Relaxed surfaces of ZrSc2Hf2N5 (I4/mmm)

Miller indices refer to the conventional cell with roughly a = 3.2 Å, c = 22.6 Å. A slab's termination, or an adsorbate's site, needn't be the most stable one. Unless it was free, the lattice is the bulk crystal's, which may come from another functional.

A (001) slab (2 Hf, 5 N, 2 Sc and 1 Zr atoms), relaxed in r2SCAN with the first 2 atoms held:
10
Lattice="3.1987 0 0 0 3.1987 0 0 0 24.0052" pbc="T T F"
N 0 0 12.008
Sc 1.599 1.599 12.068
N 0 0 7.458
Zr 1.599 1.599 7.604
Hf 0 0 9.81
N 1.599 1.599 9.815
Sc 0 0 14.221
N 1.599 1.599 14.328
Hf 1.599 1.599 16.401
N 0 0 16.545

A (001) slab (2 Hf, 5 N, 2 Sc and 1 Zr atoms), relaxed in r2SCAN:
10
Lattice="3.1987 0 0 0 3.1987 0 0 0 24.1366" pbc="T T F"
Sc 0 0 7.583
N 1.599 1.599 7.585
N 0 0 9.73
Hf 1.599 1.599 9.797
Zr 0 0 12.068
N 1.599 1.599 12.068
Hf 1.599 1.599 14.339
N 0 0 14.406
Sc 0 0 16.554
N 1.599 1.599 16.552

A (110) slab (10 Hf, 25 N, 10 Sc and 5 Zr atoms), relaxed in r2SCAN:
50
Lattice="4.5237 0 0 -2.2618 11.3111 0 0 0 24.0473" pbc="T T F"
N 2.262 0 7.354
N 0 2.306 7.493
N 2.262 4.49 7.514
N 0 6.821 7.514
N 2.262 9.006 7.493
Zr 0 0 7.584
Hf 2.262 2.297 7.618
Sc 0 4.552 7.57
Sc 2.262 6.76 7.57
Hf 0 9.014 7.618
Zr 2.262 0 9.719
N 0 4.51 9.74
N 2.262 6.801 9.74
N 0 0 9.764
Hf 0 2.288 9.771
N 2.262 2.321 9.755
Sc 2.262 4.57 9.779
Sc 0 6.741 9.779
N 0 8.99 9.755
Hf 2.262 9.023 9.771
Zr 0 0 12.024
N 2.262 0 12.024
N 0 2.32 12.024
Hf 2.262 2.292 12.024
N 2.262 4.509 12.024
Sc 0 4.56 12.024
N 0 6.802 12.024
Sc 2.262 6.751 12.024
Hf 0 9.019 12.024
N 2.262 8.991 12.024
N 0 0 14.283
Zr 2.262 0 14.328
Hf 0 2.288 14.277
N 2.262 2.321 14.292
N 0 4.51 14.307
Sc 2.262 4.57 14.268
Sc 0 6.741 14.268
N 2.262 6.801 14.307
N 0 8.99 14.292
Hf 2.262 9.023 14.277
Hf 2.262 2.297 16.43
Hf 0 9.014 16.43
Zr 0 0 16.463
N 2.262 4.49 16.533
Sc 0 4.552 16.477
N 0 6.821 16.533
Sc 2.262 6.76 16.477
N 0 2.306 16.554
N 2.262 9.006 16.554
N 2.262 0 16.693

A (112) slab (20 Hf, 50 N, 20 Sc and 10 Zr atoms), relaxed in r2SCAN:
100
Lattice="4.5237 0 0 0 23.0701 0 0 0 26.0896" pbc="T T F"
N 0 11.366 7.42
Zr 2.262 11.291 7.559
N 2.262 1.981 7.977
N 2.262 13.393 7.976
Hf 0 2 8.069
Hf 0 13.416 8.095
N 0 15.555 8.415
N 0 3.989 8.454
Sc 2.262 4.069 8.527
Sc 2.262 15.594 8.499
N 2.262 6.245 8.867
Sc 0 17.713 8.913
N 2.262 17.776 8.865
Sc 0 6.186 8.953
N 0 8.318 9.348
Hf 2.262 8.317 9.323
N 0 19.899 9.307
Hf 2.262 19.882 9.416
Zr 0 10.529 9.53
N 2.262 22.098 9.639
N 2.262 10.659 9.655
Zr 0 22.08 9.755
Hf 2.262 1.244 10.059
N 0 1.397 10.081
N 0 12.91 10.144
Hf 2.262 12.894 10.181
N 2.262 3.558 10.6
N 2.262 15.091 10.599
Sc 0 3.586 10.676
Sc 0 15.149 10.662
Sc 2.262 5.732 11.12
N 0 5.798 11.074
N 0 17.328 11.051
Sc 2.262 17.252 11.089
N 2.262 7.952 11.474
Hf 0 19.475 11.545
N 2.262 19.47 11.501
Hf 0 7.967 11.563
Zr 2.262 10.216 11.839
N 0 10.223 11.859
N 0 21.704 11.944
Zr 2.262 21.753 11.938
Hf 0 0.898 12.287
N 2.262 0.945 12.342
Hf 0 12.453 12.366
N 2.262 12.47 12.378
N 0 3.086 12.813
Sc 2.262 3.123 12.794
N 0 14.623 12.807
Sc 2.262 14.68 12.81
Sc 0 5.308 13.295
N 2.262 5.344 13.276
Sc 0 16.82 13.279
N 2.262 16.877 13.283
N 0 7.486 13.748
N 0 19.03 13.711
Hf 2.262 19.047 13.724
Hf 2.262 7.533 13.802
N 2.262 9.797 14.146
Zr 0 9.748 14.151
N 2.262 21.278 14.231
Zr 0 21.285 14.25
Hf 2.262 0.463 14.526
Hf 2.262 12.025 14.545
N 0 0.478 14.615
N 0 12.031 14.589
N 2.262 2.633 15.016
Sc 0 2.698 14.97
Sc 0 14.249 15
N 2.262 14.172 15.039
Sc 2.262 4.844 15.413
Sc 2.262 16.352 15.428
N 0 4.873 15.489
N 0 16.409 15.49
Hf 0 18.606 15.909
N 2.262 18.59 15.946
N 2.262 7.033 16.009
Hf 0 7.187 16.031
Zr 2.262 9.42 16.334
N 0 20.842 16.435
N 0 9.402 16.451
Zr 2.262 20.971 16.559
N 2.262 0.113 16.742
Hf 0 11.619 16.674
Hf 0 0.114 16.766
N 2.262 11.601 16.782
Sc 2.262 2.245 17.136
N 0 2.185 17.223
N 0 13.724 17.225
Sc 2.262 13.788 17.177
Sc 0 4.361 17.563
N 2.262 4.441 17.636
Sc 0 15.906 17.59
N 2.262 15.945 17.675
Hf 2.262 6.43 18.021
Hf 2.262 18.085 17.995
N 0 6.449 18.112
N 0 18.107 18.114
Zr 0 20.209 18.53
N 2.262 20.135 18.67
